Relaxed structures: P63mc AlN(10-10) on P6322 BaAl2O4(0001)

3 cells of AlN(10-10) on 2 of BaAl2O4(0001), with [0001] along [11-20]; the film is strained by +4.3% and −3.5% in the plane and +0.2% along its normal. The learned potential PET-MAD placed the film on the substrate, for up to three pairs of terminations. DFT then relaxed up to 6 Å on each side of the interface, with the rest of the substrate held and the rest of the film rigid, and the same atoms of each slab alone.

The strained slab of P63mc AlN(10-10) alone (42 Al and 42 N atoms), relaxed in r2SCAN+rVV10:
84
Lattice="5.1834 0 0 0 8.9779 0 0 0 30.24" pbc="T T F"
N 4.079 1.463 6.637
N 4.078 4.455 6.637
N 4.079 7.448 6.637
Al 0.641 1.463 6.841
Al 0.641 4.455 6.841
Al 0.641 7.448 6.841
Al 3.413 2.959 7.412
Al 3.413 5.952 7.412
Al 3.413 8.944 7.412
N 1.476 2.959 7.484
N 1.476 5.952 7.484
N 1.476 8.944 7.484
Al 0.769 2.959 9.315
N 4.037 2.96 9.276
Al 0.768 5.952 9.315
N 4.036 5.952 9.276
Al 0.768 8.944 9.315
N 4.036 8.945 9.277
N 1.447 1.462 10.198
Al 3.388 1.463 10.179
N 1.447 4.456 10.198
Al 3.388 4.456 10.179
N 1.448 7.448 10.198
Al 3.388 7.448 10.179
Al 0.782 1.463 11.975
N 4.034 1.464 11.966
Al 0.782 4.455 11.975
N 4.034 4.456 11.966
Al 0.782 7.448 11.975
N 4.034 7.449 11.966
N 1.443 2.959 12.894
Al 3.374 2.96 12.885
N 1.443 5.952 12.894
Al 3.374 5.952 12.885
N 1.443 8.945 12.894
Al 3.374 8.945 12.885
Al 0.782 2.959 14.665
N 4.034 2.96 14.656
Al 0.782 5.952 14.665
N 4.034 5.953 14.656
Al 0.782 8.944 14.665
N 4.034 8.945 14.656
N 1.443 1.463 15.584
Al 3.374 1.464 15.575
N 1.443 4.456 15.584
Al 3.374 4.456 15.575
N 1.443 7.448 15.584
Al 3.374 7.449 15.575
N 4.034 1.464 17.346
N 4.034 4.456 17.346
N 4.034 7.449 17.346
Al 0.782 1.463 17.355
Al 0.782 4.455 17.355
Al 0.782 7.448 17.355
N 1.443 2.959 18.275
Al 3.374 2.96 18.266
N 1.443 5.952 18.275
Al 3.374 5.952 18.266
N 1.443 8.945 18.275
Al 3.374 8.945 18.266
N 4.043 2.959 20.042
N 4.043 5.952 20.042
N 4.043 8.944 20.042
Al 0.796 2.959 20.053
Al 0.796 5.952 20.053
Al 0.796 8.944 20.053
Al 3.357 1.463 20.914
Al 3.357 4.456 20.914
Al 3.357 7.448 20.914
N 1.446 1.463 20.954
N 1.446 4.455 20.954
N 1.446 7.448 20.954
Al 0.821 1.462 22.814
N 4.071 1.462 22.754
Al 0.821 4.455 22.814
N 4.071 4.455 22.754
Al 0.821 7.447 22.814
N 4.071 7.448 22.754
Al 3.237 2.959 23.393
Al 3.237 5.952 23.393
Al 3.237 8.945 23.393
N 1.489 2.958 23.585
N 1.489 5.951 23.585
N 1.489 8.943 23.585

The interface (62 Al, 10 Ba, 42 N and 40 O atoms), relaxed in r2SCAN+rVV10:
154
Lattice="5.1834 0 0 0 8.9779 0 0 0 53.76" pbc="T T F"
Al 2.585 1.495 7.414
Al 5.177 5.984 7.414
O 3.333 0.004 7.632
O 0.919 1.592 7.624
O 3.5 2.888 7.644
O 0.742 4.493 7.632
O 3.511 6.081 7.624
O 0.908 7.376 7.644
Al 5.178 2.991 8.064
Al 2.587 7.48 8.064
Ba 5.179 -0.001 9.798
O 0.004 2.99 9.814
Ba 2.587 4.488 9.798
O 2.596 7.479 9.814
Al 0 2.993 11.552
Al 2.592 7.482 11.552
O 1.823 0 12.03
O 4.272 1.579 12.03
O 1.68 2.91 12.03
O 4.415 4.489 12.03
O 1.68 6.068 12.03
O 4.272 7.399 12.03
Al 2.592 1.496 12.507
Al 0 5.985 12.507
Ba 0 0 14.247
O 2.592 1.496 14.247
Ba 2.592 4.489 14.247
O 0 5.985 14.247
Al 2.592 1.496 15.986
Al 0 5.985 15.986
O 3.361 0 16.463
O 0.911 1.579 16.463
O 3.503 2.91 16.463
O 0.769 4.489 16.463
O 3.503 6.068 16.463
O 0.911 7.399 16.463
Al 0 2.993 16.941
Al 2.592 7.482 16.941
Ba 0 0 18.68
O 0 2.993 18.68
Ba 2.592 4.489 18.68
O 2.592 7.482 18.68
Al 0 2.993 20.419
Al 2.592 7.482 20.419
O 1.823 0 20.897
O 4.272 1.579 20.897
O 1.68 2.91 20.897
O 4.415 4.489 20.897
O 1.68 6.068 20.897
O 4.272 7.399 20.897
Al 2.592 1.496 21.374
Al 0 5.985 21.374
Ba 5.024 8.956 23.023
Ba 2.594 4.633 23.062
O 0.344 6.097 23.071
O 2.435 1.34 23.157
O 3.618 6.963 24.585
Al 5.144 6.161 24.766
Al 2.093 1.609 24.878
O 0.344 1.744 25.241
O 2.851 3.124 25.216
O 0.01 4.51 25.223
O 1.104 7.066 25.736
O 2.72 0.346 25.933
Al 4.469 3.066 25.861
Al 2.778 7.572 25.968
Ba 1.709 4.713 27.18
Ba 0.242 0.067 27.307
O 3.609 6.968 27.435
O 4.284 3.216 27.61
Al 3.51 6.587 29.247
Al 3.693 3.466 29.315
N 1.669 6.504 29.39
N 1.686 0.516 29.456
N 1.822 3.525 29.453
Al 3.417 0.554 29.814
N 4.31 5.051 30.143
N 4.293 8.008 30.25
N 4.343 2.024 30.317
Al 1.088 2.067 30.264
Al 1.073 5.019 30.269
Al 1.052 7.952 30.293
Al 3.643 5.024 31.972
N 1.728 2.024 32.079
Al 3.649 2.062 32.113
N 1.717 5.021 32.066
N 1.715 8.006 32.078
Al 3.639 7.976 32.092
Al 1.063 0.531 32.974
N 4.305 0.524 32.975
Al 1.071 3.531 32.971
N 4.318 3.555 32.971
Al 1.063 6.502 32.977
N 4.313 6.494 32.967
N 1.719 0.531 34.745
N 1.719 3.523 34.745
N 1.719 6.516 34.745
Al 3.651 0.53 34.755
Al 3.651 3.522 34.755
Al 3.651 6.515 34.755
Al 1.059 2.027 35.665
N 4.311 2.026 35.674
Al 1.059 5.019 35.665
N 4.311 5.019 35.674
Al 1.059 8.012 35.665
N 4.311 8.011 35.674
N 1.719 2.027 37.436
Al 3.651 2.026 37.445
N 1.719 5.02 37.436
Al 3.651 5.019 37.445
N 1.719 8.012 37.436
Al 3.651 8.011 37.445
Al 1.059 0.53 38.355
N 4.311 0.53 38.364
Al 1.059 3.523 38.355
N 4.311 3.523 38.364
Al 1.059 6.516 38.355
N 4.311 6.515 38.364
N 1.719 0.531 40.126
Al 3.651 0.53 40.135
N 1.719 3.523 40.126
Al 3.651 3.522 40.135
N 1.719 6.516 40.126
Al 3.651 6.515 40.135
Al 1.059 2.027 41.045
Al 1.059 5.019 41.045
Al 1.059 8.012 41.045
N 4.311 2.026 41.055
N 4.311 5.019 41.055
N 4.311 8.011 41.055
N 1.727 2.026 42.822
Al 3.664 2.026 42.833
N 1.727 5.019 42.822
Al 3.664 5.018 42.833
N 1.727 8.011 42.822
Al 3.664 8.011 42.833
Al 1.042 0.53 43.694
N 4.314 0.53 43.734
Al 1.042 3.522 43.694
N 4.314 3.522 43.734
Al 1.042 6.515 43.694
N 4.314 6.515 43.734
N 1.756 0.529 45.534
N 1.756 3.522 45.534
N 1.756 6.515 45.534
Al 3.69 0.529 45.594
Al 3.69 3.522 45.594
Al 3.69 6.514 45.594
Al 0.922 2.026 46.173
Al 0.922 5.019 46.173
Al 0.922 8.012 46.173
N 4.357 2.025 46.365
N 4.357 5.018 46.365
N 4.357 8.01 46.365
